Relaxed structures from a DFT study of interstitial O in a stack of monoclinic HfO2(001) between TaC(001) electrodes

They can include metastable forms and reference structures, such as a clean host or a free molecule. Learned potentials proposed many of the starting structures, and made any amorphous part.

A periodic cell (C65Hf60O120Ta65), relaxed in r2SCAN:
310
Lattice="11.465 0 0 0.1213 11.555 0 0.0955 0.932 28.1631" pbc="T T T"
C 10.836 2.767 0.038
C 3.786 3.602 0.032
C 8.268 4.551 0.02
C 1.167 5.416 0.034
C 10.031 7.206 0.035
Ta 9.725 9.424 0.044
Ta 2.574 10.299 0.015
C 9.109 0.103 0.085
Ta 11.314 0.512 0.054
Ta 4.184 1.382 0.092
Ta 8.744 2.384 0.102
Ta 1.554 3.205 0.109
Ta 6.032 3.988 0.115
Ta 3.325 5.78 0.074
Ta 7.895 6.702 0.084
Ta 0.818 7.637 0.1
Ta 5.126 8.61 0.07
C 4.811 10.749 0.107
Ta 7.057 11.249 0.113
Ta 10.458 5.037 0.232
C 11.294 0.538 2.244
C 4.234 1.413 2.249
Ta 6.469 1.873 2.209
Ta 5.56 6.298 2.178
C 7.808 6.767 2.244
Ta 2.993 8.098 2.233
Ta 7.414 8.969 2.202
C 9.621 9.432 2.238
C 2.576 10.306 2.238
Ta 2.022 0.953 2.251
C 8.662 2.321 2.267
Ta 10.847 2.718 2.28
C 1.602 3.197 2.258
Ta 3.83 3.638 2.272
C 6.012 4.089 2.275
Ta 8.174 4.566 2.294
C 10.446 4.993 2.277
Ta 1.25 5.447 2.302
C 3.4 5.866 2.259
Ta 10.038 7.261 2.286
C 0.785 7.65 2.267
C 5.199 8.538 2.251
Ta 0.374 9.889 2.265
Ta 4.763 10.749 2.292
C 6.998 11.199 2.261
Ta 9.237 11.617 2.276
Ta 11.286 0.568 4.479
C 2.02 0.987 4.478
Ta 4.249 1.418 4.476
C 6.435 1.879 4.466
Ta 8.626 2.325 4.478
C 10.86 2.77 4.498
Ta 1.59 3.222 4.485
C 3.804 3.655 4.478
Ta 6.01 4.112 4.478
C 8.231 4.552 4.473
Ta 10.447 4.995 4.481
C 1.184 5.431 4.505
Ta 3.397 5.91 4.504
C 5.596 6.326 4.483
Ta 7.79 6.781 4.474
C 10.019 7.214 4.506
Ta 0.775 7.639 4.52
C 2.976 8.095 4.519
Ta 5.191 8.541 4.503
C 7.399 8.986 4.478
Ta 9.602 9.422 4.495
C 0.359 9.875 4.472
Ta 2.56 10.289 4.479
C 4.767 10.757 4.486
Ta 6.98 11.197 4.482
C 9.191 11.66 4.466
C 11.279 0.558 6.685
Ta 2.033 0.999 6.718
C 4.217 1.433 6.676
Ta 6.408 1.891 6.724
C 8.638 2.338 6.664
Ta 10.865 2.772 6.745
C 1.6 3.217 6.73
Ta 3.777 3.672 6.688
C 5.999 4.113 6.681
Ta 8.223 4.574 6.652
C 10.436 4.996 6.725
Ta 1.189 5.418 6.719
C 3.383 5.888 6.738
C 7.796 6.767 6.703
Ta 9.97 7.222 6.744
C 0.747 7.659 6.716
C 5.179 8.553 6.739
C 9.607 9.447 6.682
Ta 0.345 9.914 6.678
C 2.54 10.321 6.731
Ta 4.741 10.75 6.683
C 6.972 11.215 6.671
Ta 9.193 11.656 6.654
Ta 5.597 6.337 6.779
Ta 2.97 8.107 6.822
Ta 7.397 8.98 6.769
Ta 11.245 0.643 8.844
Ta 4.232 1.363 8.838
Ta 8.591 2.348 8.812
Ta 5.949 4.037 8.836
C 8.212 4.538 8.841
Ta 9.677 9.566 8.825
Ta 7.006 11.312 8.814
Ta 1.672 3.276 8.932
C 3.792 3.679 8.912
Ta 10.456 4.935 8.907
Ta 3.342 5.934 8.932
Ta 7.854 6.628 8.891
Ta 0.691 7.611 8.88
Ta 5.138 8.676 8.903
C 0.31 9.913 8.872
Ta 2.432 10.267 8.94
C 4.75 10.765 8.937
C 9.206 11.707 8.881
C 2.06 0.987 8.986
C 6.405 1.898 8.952
C 1.158 5.424 9.008
C 5.612 6.295 9.03
C 7.428 9.066 9.003
C 10.812 2.79 9.056
C 9.959 7.179 9.057
C 2.909 8.117 9.269
O 4.327 1.47 10.945
O 0.199 0.924 10.979
O 8.361 2.445 10.952
O 7.774 6.455 10.973
O 0.177 7.72 11.015
O 5.667 8.508 10.983
O 9.734 9.865 11.031
O 1.763 3.003 11.078
O 3.64 5.924 11.118
O 1.86 10.35 11.069
O 6.987 11.391 11.06
Hf 6.35 1.882 11.159
O 5.95 4.018 11.168
Hf 5.762 6.031 11.206
Hf 7.709 9.536 11.159
O 10.3 4.829 11.257
Hf 2.432 0.893 11.406
Hf 10.24 2.668 11.406
Hf 9.789 6.763 11.564
Hf 1.945 8.025 11.681
Hf 11.232 10.792 11.987
Hf 2.643 4.426 12.206
O 9.796 0.838 12.41
O 8.513 8.225 12.522
O 1.642 6.173 12.643
Hf 4.902 9.257 12.591
O 3.804 10.892 12.591
O 0.938 9.297 13.137
O 3.271 2.527 13.18
O 5.628 7.221 13.207
O 1.473 0.517 13.337
O 9.444 3.053 13.448
O 6.643 9.824 13.381
O 6.041 1.555 13.542
O 4.254 4.889 13.53
O 10.774 7.106 13.516
O 3.346 8.4 13.562
O 1.187 3.916 13.744
O 8.293 5.935 13.735
O 10.521 10.699 13.994
Hf 7.513 7.695 14.161
Hf 2.507 10.45 14.232
Hf 9.631 1.093 14.355
Hf 4.945 3.141 14.35
Hf 0.519 5.75 14.377
Hf 1.791 2.179 14.671
Hf 4.231 6.632 14.739
Hf 10.981 8.883 14.747
Hf 8.642 4.315 14.787
Hf 6.342 11.38 14.75
O 11.296 1.776 15.141
O 6.657 3.959 15.122
O 4.381 10.926 15.121
O 2.209 6.36 15.222
O 8.983 8.572 15.219
O 8.261 11.686 15.485
O 10.564 4.723 15.644
O 3.669 2.399 15.735
O 6.086 6.973 15.743
O 1.423 9.342 15.714
O 2.155 11.82 15.931
O 8.988 2.514 16.041
O 4.434 4.915 16.122
O 11.409 7.156 16.094
O 6.69 9.61 16.072
O 3.79 7.88 16.427
O 5.873 0.969 16.456
O 1.416 3.25 16.504
O 8.303 5.438 16.609
O 10.596 10.029 16.579
Hf 10.875 2.865 16.948
Hf 8.587 9.72 16.939
Hf 6.302 5.168 17.017
Hf 1.819 7.497 16.986
Hf 3.999 12.058 16.953
Hf 7.639 1.563 17.335
Hf 0.852 10.761 17.34
Hf 3.124 3.892 17.417
Hf 10.03 6.176 17.389
Hf 5.487 8.498 17.358
O 11.286 1.027 17.715
O 6.758 3.356 17.82
O 9.048 7.938 17.794
O 4.536 10.301 17.789
O 2.257 5.727 17.86
O 8.643 11.433 18.219
O 3.957 2.156 18.319
O 10.914 4.492 18.323
O 6.333 6.786 18.386
O 1.789 9.108 18.352
O 9.354 2.433 18.619
O 2.539 11.658 18.561
O 0.227 7.052 18.724
O 7.139 9.344 18.657
O 4.82 4.709 18.765
O 6.573 1.22 19.162
O 2.021 3.572 19.195
O 4.346 8.146 19.165
O 11.319 10.486 19.209
O 8.966 5.862 19.269
Hf 10.204 0.706 19.546
Hf 1.145 5.393 19.648
Hf 8.013 7.668 19.646
Hf 3.427 9.967 19.585
Hf 5.702 3.023 19.652
Hf 2.449 1.729 19.945
Hf 9.428 4.048 19.993
Hf 7.167 10.983 19.997
Hf 4.873 6.408 20.075
Hf 0.243 8.69 20.074
O 0.442 1.444 20.364
O 9.71 8.459 20.387
O 5.161 10.665 20.416
O 7.435 3.639 20.519
O 2.882 6.01 20.518
O 9.036 11.235 20.849
O 4.322 2.054 20.903
O 11.291 4.351 20.953
O 6.753 6.637 21.036
O 2.142 8.984 21.024
O 9.648 2.167 21.23
O 2.846 11.45 21.161
O 7.41 9.146 21.277
O 0.63 6.795 21.372
O 5.215 4.46 21.493
O 2.063 2.785 21.792
O 4.466 7.575 21.794
O 9.085 4.946 21.924
O 11.306 9.726 21.936
O 6.787 12.152 21.852
Hf 11.52 2.461 22.239
Hf 4.77 11.78 22.166
Hf 7.132 4.753 22.336
Hf 2.519 7.156 22.298
Hf 9.251 9.48 22.259
Hf 8.341 1.449 22.613
Hf 3.717 3.462 22.588
Hf 1.58 10.515 22.647
Hf 10.831 5.709 22.701
O 9.714 7.482 22.83
Hf 6.188 8.138 22.753
O 3.187 5.408 23.142
O 0.665 12.288 23.114
O 5.342 10.076 23.183
O 9.204 11.294 23.434
O 4.58 1.852 23.496
O 7.283 3.05 23.454
O 0.241 4.027 23.557
O 6.986 6.347 23.669
O 2.448 8.828 23.702
O 3.279 11.4 23.666
O 9.966 2.143 23.854
O 7.885 9 23.89
O 1.073 6.641 24.049
O 4.979 7.911 24.399
O 2.773 3.3 24.483
O 9.822 5.383 24.589
O 0.567 10.299 24.565
Hf 8.813 7.133 24.657
Hf 4.069 9.768 24.782
Hf 10.708 11.797 24.817
Hf 2.276 5.211 25.018
Hf 3.272 1.442 25.129
Hf 0.711 8.412 25.165
Hf 10.608 3.552 25.414
O 10.339 8.107 25.363
Hf 6.741 2.748 25.947
Hf 5.643 6.726 25.924
Hf 7.582 10.176 25.903
O 7.19 12.183 25.945
O 11.331 1.659 26.019
O 6.15 4.802 26.013
O 3.549 6.385 26.01
O 4.723 2.182 26.139
O 8.731 3.197 26.125
O 0.919 4.357 26.132
O 7.543 7.753 26.116
O 5.546 9.772 26.106
O 9.589 10.655 26.063
O 3.092 11.193 26.073
C 2.151 1.917 28.062
C 6.59 2.776 28.144
C 5.674 7.181 28.101
C 3.111 9.008 28.109
C 7.542 9.947 28.104
C 0.49 10.804 28.111
